Relaxed structures from a DFT study of these cases:
- the reaction N-H* + HfCl4 → N-HfCl3* + HCl on AlN(0001), with NH2 on three in four of the top Al atoms and NH3 on the rest
- HfCl4 adsorbed on AlN(0001), with NH2 on three in four of the top Al atoms and NH3 on the rest

They can include metastable forms and reference structures, such as a clean host or a free molecule. Learned potentials proposed many of the starting structures, and made any amorphous part.

A slab (Al48Cl4H36HfN60), relaxed in r2SCAN+rVV10 with the first 57 atoms held:
149
Lattice="10.7517 0 0 -5.3759 9.3113 0 0 0 30" pbc="T T F"
H 1.787 0.009 6
H -0.886 1.552 6
H 1.786 3.095 6
H 7.163 3.113 6
H 4.49 4.656 6
H 1.787 6.216 6
H 7.163 6.199 6
H -0.885 7.759 6
H 1.787 9.303 6
N 7.169 0.002 7.022
N 4.48 1.552 7.023
N 9.854 1.552 7.022
N 1.793 3.106 7.022
N 7.169 3.103 7.022
N -0.896 4.656 7.023
N 4.478 4.656 7.022
N -3.583 6.209 7.023
N 1.793 6.206 7.022
N -0.897 7.76 7.023
N 4.48 7.759 7.023
N -3.583 9.31 7.023
Al 3.621 0.063 7.587
Al 0.896 1.552 7.617
Al 6.199 1.552 7.587
Al 3.62 3.04 7.587
Al -1.755 3.167 7.587
Al 0.823 4.656 7.587
Al 6.272 4.656 7.617
Al -1.755 6.144 7.587
Al 3.62 6.271 7.587
Al 0.896 7.76 7.617
Al 6.199 7.759 7.587
Al 3.621 9.248 7.587
N 3.584 0 9.482
N 8.96 0 9.482
N 0.896 1.552 9.482
N 6.272 1.552 9.482
N -1.792 3.104 9.482
N 3.584 3.104 9.482
N 0.896 4.656 9.482
N 6.272 4.656 9.482
N -1.792 6.208 9.482
N 3.584 6.208 9.482
N -4.48 7.759 9.482
N 0.896 7.759 9.482
Al 1.792 0 10.07
Al 7.168 0 10.07
Al -0.896 1.552 10.07
Al 4.48 1.552 10.07
Al 1.792 3.104 10.07
Al 7.168 3.104 10.07
Al -0.896 4.656 10.07
Al 4.48 4.656 10.07
Al -3.584 6.208 10.07
Al 1.792 6.208 10.07
Al -0.896 7.759 10.07
Al 4.48 7.759 10.07
N 1.787 0.004 11.95
N 1.787 3.1 11.949
N 4.482 4.652 11.949
N -3.582 6.204 11.95
N 1.792 6.214 11.948
N -0.891 7.762 11.949
N -0.894 1.549 11.951
N 4.474 1.551 11.953
N 7.166 3.108 11.956
N -0.892 4.66 11.953
N 4.482 7.755 11.957
N 1.793 9.309 11.951
Al 6.267 1.548 12.549
Al 0.895 1.553 12.584
Al -1.785 3.105 12.55
Al 3.576 3.106 12.567
Al 0.905 4.659 12.565
Al 6.268 4.664 12.578
Al -1.789 6.215 12.568
Al 3.581 6.199 12.566
Al -4.473 7.758 12.567
Al 0.896 7.76 12.582
Al -1.799 9.305 12.565
Al 3.586 9.308 12.563
N 6.261 1.548 14.433
N -1.781 3.11 14.434
N 3.57 3.1 14.447
N 0.908 4.67 14.442
N -1.78 6.217 14.447
N 3.586 6.193 14.445
N -4.471 7.751 14.446
N -1.809 9.309 14.444
N 0.88 1.555 14.462
N 6.271 4.658 14.46
N 0.901 7.775 14.458
N 3.59 9.3 14.453
Al 4.468 1.545 14.99
Al 7.178 3.09 14.996
Al -0.881 4.661 14.991
Al 4.486 7.744 14.996
Al 1.774 0.005 15.079
Al 7.175 0.018 15.062
Al 9.836 1.552 15.068
Al 1.771 3.111 15.092
Al 4.483 4.638 15.086
Al -3.569 6.198 15.089
Al 1.796 6.227 15.079
Al -0.891 7.781 15.09
N 1.803 0.15 16.926
N 7.248 0.175 16.933
N 4.294 1.612 16.916
N 9.661 1.55 16.94
N 7.184 3.069 16.86
N 1.645 3.208 16.909
N 4.418 4.621 16.933
N -0.853 4.825 16.915
N -3.466 6.204 16.927
N 1.667 6.283 16.924
N 4.637 7.497 16.913
N -0.904 7.937 16.909
H 3.375 1.144 17.102
H 6.21 3.168 17.147
H 0.001 5.393 17.117
H 4.335 6.514 17.074
H 5.645 7.452 17.106
H 4.201 2.593 17.193
H 7.528 3.986 17.157
H -1.678 5.367 17.193
H 9.936 0.644 17.311
H -0.352 2.156 17.304
H 3.546 4.29 17.332
H -2.762 6.81 17.335
H 2.5 8.781 17.309
H 0.968 9.155 17.278
H 1.112 0.726 17.383
H 1.42 4.058 17.401
H 1.463 7.166 17.367
H -1.5 8.575 17.41
H 2.363 5.839 17.507
H -3.466 8.643 17.51
H 4.951 1.189 17.579
H 1.87 2.509 17.598
H -0.804 4.031 17.558
H -0.426 7.375 17.594
H 5.105 4.649 17.676
H 6.779 5.753 17.677
H 4.232 8.052 17.682
Hf 7.909 1.79 18.551
Cl 3.713 9.054 19.467
Cl 5.927 0.693 19.551
Cl -0.925 2.969 19.564
Cl 6.731 3.776 19.602

A slab (Al48Cl4H36HfN60), relaxed in r2SCAN+rVV10 with the first 57 atoms held:
149
Lattice="10.7517 0 0 -5.3759 9.3113 0 0 0 30" pbc="T T F"
H 1.787 0.009 6
H -0.886 1.552 6
H 1.786 3.095 6
H 7.163 3.113 6
H 4.49 4.656 6
H 1.787 6.216 6
H 7.163 6.199 6
H -0.885 7.759 6
H 1.787 9.303 6
N 7.169 0.002 7.022
N 4.48 1.552 7.023
N 9.854 1.552 7.022
N 1.793 3.106 7.022
N 7.169 3.103 7.022
N -0.896 4.656 7.023
N 4.478 4.656 7.022
N -3.583 6.209 7.023
N 1.793 6.206 7.022
N -0.897 7.76 7.023
N 4.48 7.759 7.023
N -3.583 9.31 7.023
Al 3.621 0.063 7.587
Al 0.896 1.552 7.617
Al 6.199 1.552 7.587
Al 3.62 3.04 7.587
Al -1.755 3.167 7.587
Al 0.823 4.656 7.587
Al 6.272 4.656 7.617
Al -1.755 6.144 7.587
Al 3.62 6.271 7.587
Al 0.896 7.76 7.617
Al 6.199 7.759 7.587
Al 3.621 9.248 7.587
N 3.584 0 9.482
N 8.96 0 9.482
N 0.896 1.552 9.482
N 6.272 1.552 9.482
N -1.792 3.104 9.482
N 3.584 3.104 9.482
N 0.896 4.656 9.482
N 6.272 4.656 9.482
N -1.792 6.208 9.482
N 3.584 6.208 9.482
N -4.48 7.759 9.482
N 0.896 7.759 9.482
Al 1.792 0 10.07
Al 7.168 0 10.07
Al -0.896 1.552 10.07
Al 4.48 1.552 10.07
Al 1.792 3.104 10.07
Al 7.168 3.104 10.07
Al -0.896 4.656 10.07
Al 4.48 4.656 10.07
Al -3.584 6.208 10.07
Al 1.792 6.208 10.07
Al -0.896 7.759 10.07
Al 4.48 7.759 10.07
N 1.791 0.006 11.944
N 1.789 3.102 11.95
N 4.481 4.657 11.949
N 7.164 6.204 11.945
N -0.886 7.758 11.948
N 1.791 9.307 11.949
N -0.893 1.545 11.954
N 4.484 1.554 11.96
N 7.162 3.105 11.952
N -0.895 4.654 11.95
N 1.791 6.214 11.957
N 4.478 7.762 11.962
Al 8.949 0.003 12.579
Al 6.282 1.543 12.569
Al 0.898 1.552 12.58
Al 3.579 3.11 12.565
Al 8.957 3.098 12.552
Al 0.899 4.657 12.563
Al 6.268 4.658 12.578
Al -1.795 6.21 12.55
Al 3.585 6.204 12.569
Al -4.473 7.763 12.556
Al 0.901 7.766 12.589
Al -1.794 9.305 12.552
N 3.578 3.106 14.449
N 8.956 3.099 14.424
N 0.892 4.661 14.446
N -1.796 6.209 14.423
N -4.467 7.769 14.431
N -1.79 9.302 14.425
N 8.939 0 14.476
N 6.285 1.533 14.459
N 0.901 1.554 14.457
N 6.265 4.66 14.454
N 3.591 6.204 14.454
N 0.904 7.774 14.476
Al 4.481 1.546 14.959
Al -0.908 4.653 14.975
Al 4.493 7.759 14.984
Al 1.803 0.009 15.069
Al -0.893 1.559 15.065
Al 1.782 3.109 15.087
Al 7.17 3.109 15.057
Al 4.482 4.648 15.094
Al -3.584 6.209 15.06
Al 1.796 6.211 15.065
Al -0.896 7.752 15.052
Al 7.159 0.002 15.153
N 1.921 0.116 16.922
N -0.829 1.499 16.912
N 4.482 1.52 16.881
N 1.66 3.181 16.928
N 7.203 3.196 16.891
N 4.515 4.534 16.94
N -1.005 4.663 16.91
N 1.884 6.314 16.894
N 7.089 6.254 16.917
N -0.846 7.652 16.896
N 4.678 7.809 16.905
H 5.558 7.29 17.143
H 3.602 1.055 17.186
H -0.015 2.043 17.203
H 4.534 2.481 17.235
H 6.313 3.552 17.238
H -1.902 4.208 17.176
H -0.986 5.645 17.227
H 2.002 8.225 17.204
H 4.764 8.799 17.192
N 1.897 9.26 17.156
H 8.233 0.292 17.27
H 1.136 0.599 17.344
H 5.273 1.001 17.261
H -0.227 4.135 17.31
H 7.065 5.323 17.322
H 0.026 7.955 17.305
H 9.173 1.924 17.439
H 7.362 2.351 17.419
H 1.77 4.091 17.355
H 3.674 4.258 17.425
H 2.658 5.872 17.367
H -2.856 6.685 17.355
H 3.911 7.402 17.431
H -1.539 8.18 17.411
H -3.423 8.546 17.42
H 2.043 2.479 17.545
H 5.022 5.191 17.518
H 1.084 6.295 17.51
Cl 4.778 0.003 19.672
Cl 3.01 7.362 19.726
Hf 7.112 0.024 19.821
Cl 8.22 2.073 19.76
Cl 1.684 9.286 22.143

A slab (Al48Cl4H36HfN60), relaxed in r2SCAN+rVV10 with the first 57 atoms held:
149
Lattice="10.7517 0 0 -5.3759 9.3113 0 0 0 30" pbc="T T F"
H 1.787 0.009 6
H -0.886 1.552 6
H 1.786 3.095 6
H 7.163 3.113 6
H 4.49 4.656 6
H 1.787 6.216 6
H 7.163 6.199 6
H -0.885 7.759 6
H 1.787 9.303 6
N 7.169 0.002 7.022
N 4.48 1.552 7.023
N 9.854 1.552 7.022
N 1.793 3.106 7.022
N 7.169 3.103 7.022
N -0.896 4.656 7.023
N 4.478 4.656 7.022
N -3.583 6.209 7.023
N 1.793 6.206 7.022
N -0.897 7.76 7.023
N 4.48 7.759 7.023
N -3.583 9.31 7.023
Al 3.621 0.063 7.587
Al 0.896 1.552 7.617
Al 6.199 1.552 7.587
Al 3.62 3.04 7.587
Al -1.755 3.167 7.587
Al 0.823 4.656 7.587
Al 6.272 4.656 7.617
Al -1.755 6.144 7.587
Al 3.62 6.271 7.587
Al 0.896 7.76 7.617
Al 6.199 7.759 7.587
Al 3.621 9.248 7.587
N 3.584 0 9.482
N 8.96 0 9.482
N 0.896 1.552 9.482
N 6.272 1.552 9.482
N -1.792 3.104 9.482
N 3.584 3.104 9.482
N 0.896 4.656 9.482
N 6.272 4.656 9.482
N -1.792 6.208 9.482
N 3.584 6.208 9.482
N -4.48 7.759 9.482
N 0.896 7.759 9.482
Al 1.792 0 10.07
Al 7.168 0 10.07
Al -0.896 1.552 10.07
Al 4.48 1.552 10.07
Al 1.792 3.104 10.07
Al 7.168 3.104 10.07
Al -0.896 4.656 10.07
Al 4.48 4.656 10.07
Al -3.584 6.208 10.07
Al 1.792 6.208 10.07
Al -0.896 7.759 10.07
Al 4.48 7.759 10.07
N 7.171 0.005 11.941
N 1.794 6.204 11.943
N -0.9 7.759 11.942
N 1.79 0.007 11.951
N -0.892 1.55 11.956
N 4.481 1.557 11.957
N 1.786 3.099 11.952
N 7.167 3.108 11.958
N -0.901 4.652 11.956
N 4.488 4.654 11.951
N 7.164 6.201 11.954
N 4.483 7.762 11.957
Al 0.898 7.764 12.526
Al 3.581 0.003 12.556
Al 8.959 0.003 12.569
Al 0.895 1.552 12.597
Al 6.277 1.554 12.566
Al 3.577 3.112 12.569
Al 8.958 3.095 12.579
Al 0.892 4.651 12.559
Al 6.272 4.654 12.602
Al -1.797 6.205 12.561
Al 3.591 6.202 12.552
Al -4.469 7.762 12.568
N 3.597 0.001 14.437
N 3.569 3.115 14.448
N 0.884 4.669 14.443
N -1.788 6.213 14.447
N 3.583 6.205 14.433
N -4.465 7.766 14.447
N 0.9 7.766 14.376
N 6.277 1.541 14.455
N 0.896 1.55 14.478
N 8.962 3.091 14.465
N 6.271 4.653 14.489
N 3.571 9.299 14.458
Al 4.482 1.564 14.987
Al -0.908 4.658 15.012
Al 1.782 6.236 14.978
Al 4.488 7.747 14.985
Al -0.863 7.763 14.995
Al 1.811 0.005 15.094
Al 9.855 1.53 15.11
Al 1.775 3.118 15.098
Al 7.169 3.094 15.108
Al 4.469 4.655 15.106
Al -3.58 6.215 15.1
Al 1.773 9.284 15.052
N 1.938 0.121 16.932
N 9.908 1.348 16.942
N 4.37 1.698 16.902
N 1.588 3.121 16.926
N 7.232 3.14 16.948
N 4.482 4.582 16.946
N 7.077 6.186 16.936
N 1.734 6.269 16.856
N 4.678 7.743 16.9
N -0.767 7.771 16.872
N 1.71 9.106 16.934
N -0.985 4.531 16.951
H 4.407 2.717 17.108
H -1.873 4.02 17.14
H 1.275 5.402 17.126
H 5.527 7.166 17.094
H 4.88 8.725 17.15
H 3.429 1.341 17.153
H -0.194 3.928 17.238
H 2.675 6.077 17.198
H -1.537 7.201 17.214
H -1.029 8.695 17.207
H 1.727 2.207 17.341
H 7.213 5.268 17.348
H 2.653 8.969 17.284
H 1.082 0.389 17.404
H 6.831 0.671 17.382
H -0.238 1.981 17.447
H 5.184 5.128 17.431
H 7.721 2.453 17.503
H 6.394 3.4 17.454
H -2.983 8.762 17.536
H 9.129 1.146 17.551
H 5.004 1.263 17.58
H 1.904 3.777 17.629
H 3.691 4.484 17.566
H -1.012 5.32 17.602
H -3.314 6.844 17.612
H 3.98 7.458 17.589
Hf 0.822 7.51 18.548
Cl 5.452 0.356 19.516
Cl -1.343 6.706 19.52
Cl 3.011 8.148 19.516
Cl 1.477 5.327 19.586

A slab (Al48Cl4H36HfN60), relaxed in r2SCAN+rVV10 with the first 57 atoms held:
149
Lattice="10.7517 0 0 -5.3759 9.3113 0 0 0 30" pbc="T T F"
H 1.787 0.009 6
H -0.886 1.552 6
H 1.786 3.095 6
H 7.163 3.113 6
H 4.49 4.656 6
H 1.787 6.216 6
H 7.163 6.199 6
H -0.885 7.759 6
H 1.787 9.303 6
N 7.169 0.002 7.022
N 4.48 1.552 7.023
N 9.854 1.552 7.022
N 1.793 3.106 7.022
N 7.169 3.103 7.022
N -0.896 4.656 7.023
N 4.478 4.656 7.022
N -3.583 6.209 7.023
N 1.793 6.206 7.022
N -0.897 7.76 7.023
N 4.48 7.759 7.023
N -3.583 9.31 7.023
Al 3.621 0.063 7.587
Al 0.896 1.552 7.617
Al 6.199 1.552 7.587
Al 3.62 3.04 7.587
Al -1.755 3.167 7.587
Al 0.823 4.656 7.587
Al 6.272 4.656 7.617
Al -1.755 6.144 7.587
Al 3.62 6.271 7.587
Al 0.896 7.76 7.617
Al 6.199 7.759 7.587
Al 3.621 9.248 7.587
N 3.584 0 9.482
N 8.96 0 9.482
N 0.896 1.552 9.482
N 6.272 1.552 9.482
N -1.792 3.104 9.482
N 3.584 3.104 9.482
N 0.896 4.656 9.482
N 6.272 4.656 9.482
N -1.792 6.208 9.482
N 3.584 6.208 9.482
N -4.48 7.759 9.482
N 0.896 7.759 9.482
Al 1.792 0 10.07
Al 7.168 0 10.07
Al -0.896 1.552 10.07
Al 4.48 1.552 10.07
Al 1.792 3.104 10.07
Al 7.168 3.104 10.07
Al -0.896 4.656 10.07
Al 4.48 4.656 10.07
Al -3.584 6.208 10.07
Al 1.792 6.208 10.07
Al -0.896 7.759 10.07
Al 4.48 7.759 10.07
N 1.791 0.004 11.947
N 7.168 3.109 11.948
N 4.484 4.65 11.947
N 1.794 6.213 11.946
N 1.79 9.31 11.946
N -0.888 1.55 11.954
N 4.478 1.55 11.961
N 1.785 3.1 11.952
N -0.897 4.656 11.952
N 7.159 6.209 11.951
N -0.891 7.761 11.951
N 4.484 7.758 11.963
Al 8.954 0.003 12.561
Al 0.901 1.546 12.589
Al 6.281 1.555 12.561
Al 3.577 3.108 12.561
Al 8.96 3.099 12.562
Al 0.899 4.662 12.558
Al 6.27 4.655 12.581
Al -1.799 6.211 12.552
Al 3.585 6.196 12.563
Al -4.47 7.77 12.574
Al 0.901 7.76 12.578
Al -1.801 9.305 12.565
N 6.278 1.561 14.441
N -1.784 3.098 14.441
N 3.565 3.099 14.442
N 0.895 4.674 14.436
N -1.806 6.21 14.423
N 3.596 6.188 14.443
N 3.573 9.308 14.44
N 0.909 1.538 14.475
N 6.269 4.654 14.457
N -4.464 7.787 14.468
N 0.905 7.761 14.451
N -1.807 9.302 14.455
Al 4.48 1.549 14.953
Al -0.901 4.663 14.975
Al -0.888 7.745 15.048
Al 4.477 7.756 14.965
Al 1.807 0.012 15.138
Al 7.16 0.005 15.086
Al 9.856 1.541 15.066
Al 1.767 3.118 15.064
Al 7.178 3.111 15.089
Al 4.485 4.629 15.087
Al 1.804 6.217 15.079
Al 7.162 6.206 15.064
N 7.027 0.041 16.93
N 4.5 1.446 16.872
N 9.91 1.387 16.891
N 1.555 3.135 16.888
N 7.31 3.187 16.925
N 4.514 4.409 16.919
N -0.941 4.748 16.902
N 7.012 6.206 16.914
N 1.933 6.32 16.92
N -0.816 7.617 16.88
N 4.477 7.663 16.885
H 5.317 0.867 17.138
H 0.811 0.432 17.205
H 3.656 1.013 17.248
H -1.843 4.379 17.227
H 6.979 5.234 17.218
H -0.846 5.753 17.165
H 5.283 7.08 17.181
H 3.58 7.244 17.179
N -3.626 9.299 17.151
H 4.604 2.389 17.258
H -0.175 4.184 17.276
H -0.042 8.16 17.254
H -3.823 8.3 17.275
H 4.562 8.583 17.312
H 7.253 0.881 17.441
H 9.132 1.029 17.421
H -0.345 2.083 17.431
H 1.847 2.348 17.447
H 8.012 2.635 17.395
H 1.786 3.966 17.412
H 3.679 4.081 17.383
H 2.537 5.668 17.401
H -1.618 7.896 17.425
H 6.484 3.269 17.501
H 5.01 5.025 17.548
H 1.106 6.477 17.481
H -2.985 6.588 17.469
H 1.943 8.54 17.458
Cl 3.025 2.147 19.628
Cl -2.283 7.396 19.748
Cl 4.942 9.244 19.748
Hf 1.902 0.089 19.805
Cl 1.946 0.194 22.125

A slab (Al48Cl4H36HfN60), relaxed in r2SCAN+rVV10 with the first 57 atoms held:
149
Lattice="10.7517 0 0 -5.3759 9.3113 0 0 0 30" pbc="T T F"
H 1.787 0.009 6
H -0.886 1.552 6
H 1.786 3.095 6
H 7.163 3.113 6
H 4.49 4.656 6
H 1.787 6.216 6
H 7.163 6.199 6
H -0.885 7.759 6
H 1.787 9.303 6
N 7.169 0.002 7.022
N 4.48 1.552 7.023
N 9.854 1.552 7.022
N 1.793 3.106 7.022
N 7.169 3.103 7.022
N -0.896 4.656 7.023
N 4.478 4.656 7.022
N -3.583 6.209 7.023
N 1.793 6.206 7.022
N -0.897 7.76 7.023
N 4.48 7.759 7.023
N -3.583 9.31 7.023
Al 3.621 0.063 7.587
Al 0.896 1.552 7.617
Al 6.199 1.552 7.587
Al 3.62 3.04 7.587
Al -1.755 3.167 7.587
Al 0.823 4.656 7.587
Al 6.272 4.656 7.617
Al -1.755 6.144 7.587
Al 3.62 6.271 7.587
Al 0.896 7.76 7.617
Al 6.199 7.759 7.587
Al 3.621 9.248 7.587
N 3.584 0 9.482
N 8.96 0 9.482
N 0.896 1.552 9.482
N 6.272 1.552 9.482
N -1.792 3.104 9.482
N 3.584 3.104 9.482
N 0.896 4.656 9.482
N 6.272 4.656 9.482
N -1.792 6.208 9.482
N 3.584 6.208 9.482
N -4.48 7.759 9.482
N 0.896 7.759 9.482
Al 1.792 0 10.07
Al 7.168 0 10.07
Al -0.896 1.552 10.07
Al 4.48 1.552 10.07
Al 1.792 3.104 10.07
Al 7.168 3.104 10.07
Al -0.896 4.656 10.07
Al 4.48 4.656 10.07
Al -3.584 6.208 10.07
Al 1.792 6.208 10.07
Al -0.896 7.759 10.07
Al 4.48 7.759 10.07
N 1.791 0.007 11.946
N 4.484 4.652 11.949
N 1.794 6.213 11.949
N 7.162 6.205 11.947
N -0.889 7.759 11.947
N -0.892 1.549 11.953
N 4.481 1.552 11.958
N 1.786 3.102 11.951
N 7.169 3.108 11.951
N -0.896 4.654 11.956
N 4.479 7.759 11.96
N 1.788 9.309 11.951
Al 8.953 0.004 12.567
Al 0.897 1.551 12.585
Al 6.278 1.555 12.566
Al 3.576 3.108 12.561
Al 8.96 3.096 12.568
Al 0.901 4.663 12.563
Al 6.271 4.654 12.581
Al -1.797 6.211 12.552
Al 3.585 6.198 12.565
Al -4.472 7.764 12.559
Al 0.898 7.76 12.583
Al -1.795 9.304 12.556
N 6.274 1.563 14.449
N 3.567 3.101 14.442
N 0.9 4.676 14.445
N -1.804 6.21 14.424
N 3.596 6.192 14.448
N -4.468 7.773 14.438
N -1.795 9.299 14.436
N 0.9 1.55 14.465
N -1.783 3.094 14.452
N 6.271 4.653 14.458
N 0.898 7.76 14.461
N 3.572 9.31 14.451
Al 4.474 1.548 14.962
Al -0.899 4.663 14.971
Al 4.485 7.758 14.965
Al 1.804 0.009 15.086
Al 7.154 0.005 15.091
Al 9.859 1.538 15.091
Al 1.771 3.116 15.07
Al 7.177 3.112 15.09
Al 4.486 4.632 15.081
Al 1.808 6.223 15.084
Al 7.162 6.21 15.061
Al -0.897 7.747 15.062
N 7 0.052 16.934
N 9.891 1.371 16.935
N 4.429 1.474 16.889
N 1.589 3.148 16.901
N 7.293 3.207 16.933
N 4.527 4.436 16.922
N -0.943 4.745 16.903
N 7.038 6.216 16.916
N 1.938 6.35 16.927
N -0.861 7.628 16.917
N 4.544 7.724 16.892
N 1.839 0.061 16.986
H 0.948 0.505 17.229
H 5.221 0.892 17.196
H 3.545 1.035 17.198
H -1.843 4.359 17.214
H 7.038 5.247 17.23
H -0.871 5.749 17.176
H 5.368 7.158 17.176
H 3.665 7.324 17.238
H 4.648 8.684 17.235
H 4.527 2.425 17.257
H -0.171 4.187 17.275
H -0.049 8.142 17.254
H -3.638 8.424 17.339
H 7.174 0.909 17.437
H 9.056 1.076 17.419
H 7.96 2.635 17.428
H 1.774 3.992 17.422
H 3.666 4.169 17.379
H 2.565 5.718 17.405
H -2.934 6.628 17.416
H -1.638 8.065 17.397
H -0.369 2.067 17.479
H 1.841 2.353 17.471
H 6.443 3.304 17.473
H 5.031 5.08 17.516
H 1.112 6.483 17.495
H 1.948 8.569 17.471
Cl 6.057 7.705 19.942
Cl -1.132 9.304 19.938
Cl 1.066 2.249 20.073
Hf 2.016 0.188 20.518
Cl 2.059 0.104 22.812

A slab (Al48Cl4H36HfN60), relaxed in r2SCAN+rVV10 with the first 57 atoms held:
149
Lattice="10.7517 0 0 -5.3759 9.3113 0 0 0 30" pbc="T T F"
H 1.787 0.009 6
H -0.886 1.552 6
H 1.786 3.095 6
H 7.163 3.113 6
H 4.49 4.656 6
H 1.787 6.216 6
H 7.163 6.199 6
H -0.885 7.759 6
H 1.787 9.303 6
N 7.169 0.002 7.022
N 4.48 1.552 7.023
N 9.854 1.552 7.022
N 1.793 3.106 7.022
N 7.169 3.103 7.022
N -0.896 4.656 7.023
N 4.478 4.656 7.022
N -3.583 6.209 7.023
N 1.793 6.206 7.022
N -0.897 7.76 7.023
N 4.48 7.759 7.023
N -3.583 9.31 7.023
Al 3.621 0.063 7.587
Al 0.896 1.552 7.617
Al 6.199 1.552 7.587
Al 3.62 3.04 7.587
Al -1.755 3.167 7.587
Al 0.823 4.656 7.587
Al 6.272 4.656 7.617
Al -1.755 6.144 7.587
Al 3.62 6.271 7.587
Al 0.896 7.76 7.617
Al 6.199 7.759 7.587
Al 3.621 9.248 7.587
N 3.584 0 9.482
N 8.96 0 9.482
N 0.896 1.552 9.482
N 6.272 1.552 9.482
N -1.792 3.104 9.482
N 3.584 3.104 9.482
N 0.896 4.656 9.482
N 6.272 4.656 9.482
N -1.792 6.208 9.482
N 3.584 6.208 9.482
N -4.48 7.759 9.482
N 0.896 7.759 9.482
Al 1.792 0 10.07
Al 7.168 0 10.07
Al -0.896 1.552 10.07
Al 4.48 1.552 10.07
Al 1.792 3.104 10.07
Al 7.168 3.104 10.07
Al -0.896 4.656 10.07
Al 4.48 4.656 10.07
Al -3.584 6.208 10.07
Al 1.792 6.208 10.07
Al -0.896 7.759 10.07
Al 4.48 7.759 10.07
N 1.793 0.007 11.947
N 1.787 3.102 11.948
N 4.484 4.652 11.949
N 7.164 6.203 11.947
N -0.89 7.757 11.946
N -0.893 1.549 11.951
N 4.48 1.553 11.96
N 7.168 3.108 11.951
N -0.896 4.656 11.959
N 1.793 6.214 11.951
N 4.478 7.76 11.956
N 1.787 9.309 11.953
Al 8.953 0.003 12.568
Al 0.895 1.554 12.581
Al 6.278 1.556 12.567
Al 3.576 3.108 12.565
Al 8.959 3.096 12.565
Al 0.903 4.66 12.561
Al 6.271 4.654 12.582
Al -1.797 6.214 12.557
Al 3.587 6.2 12.562
Al -4.474 7.763 12.552
Al 0.895 7.76 12.584
Al -1.791 9.302 12.559
N -1.784 3.096 14.449
N 3.564 3.102 14.448
N 0.903 4.672 14.442
N -1.801 6.216 14.436
N 3.6 6.194 14.444
N -4.472 7.768 14.424
N -1.785 9.294 14.44
N 0.894 1.555 14.458
N 6.276 1.564 14.451
N 6.271 4.654 14.461
N 0.891 7.758 14.466
N 3.571 9.308 14.452
Al 4.475 1.549 14.966
Al -0.896 4.663 14.959
Al 4.489 7.758 14.971
Al 1.797 0.004 15.059
Al 7.154 0.004 15.09
Al 9.857 1.539 15.09
Al 1.768 3.11 15.083
Al 7.179 3.114 15.092
Al 4.485 4.635 15.083
Al 1.813 6.22 15.069
Al 7.157 6.214 15.062
Al -0.895 7.745 15.087
N 1.864 0.109 16.913
N 6.991 0.064 16.933
N 9.878 1.391 16.933
N 4.414 1.517 16.894
N 1.577 3.175 16.924
N 7.294 3.223 16.934
N 4.53 4.461 16.927
N -0.937 4.739 16.885
N 7.038 6.247 16.918
N 1.931 6.363 16.9
N 4.58 7.755 16.902
N -0.872 7.693 16.992
H 1.026 0.595 17.228
H 5.194 0.949 17.239
H 3.511 1.085 17.177
H 4.504 2.48 17.239
H -1.835 4.343 17.194
H -0.878 5.723 17.196
H 5.417 7.193 17.175
H -0.042 8.246 17.23
H 4.691 8.727 17.215
H -0.161 4.181 17.255
H 7.077 5.289 17.258
H 3.711 7.361 17.271
H -1.642 8.266 17.331
H 7.152 0.939 17.41
H 9.046 1.1 17.423
H 7.951 2.65 17.442
H 1.778 4.052 17.384
H 3.669 4.238 17.405
H 2.562 5.78 17.428
H -2.943 6.702 17.392
H -3.546 8.541 17.415
H -0.367 2.079 17.474
H 1.882 2.415 17.516
H 6.445 3.346 17.471
H 5.06 5.109 17.494
H 1.12 6.557 17.469
H 1.978 8.607 17.482
Cl 3.533 0.151 19.931
Cl -2.079 5.561 19.921
Cl 1.411 7.336 20.027
Hf -0.858 7.446 20.471
Cl -0.926 7.437 22.766
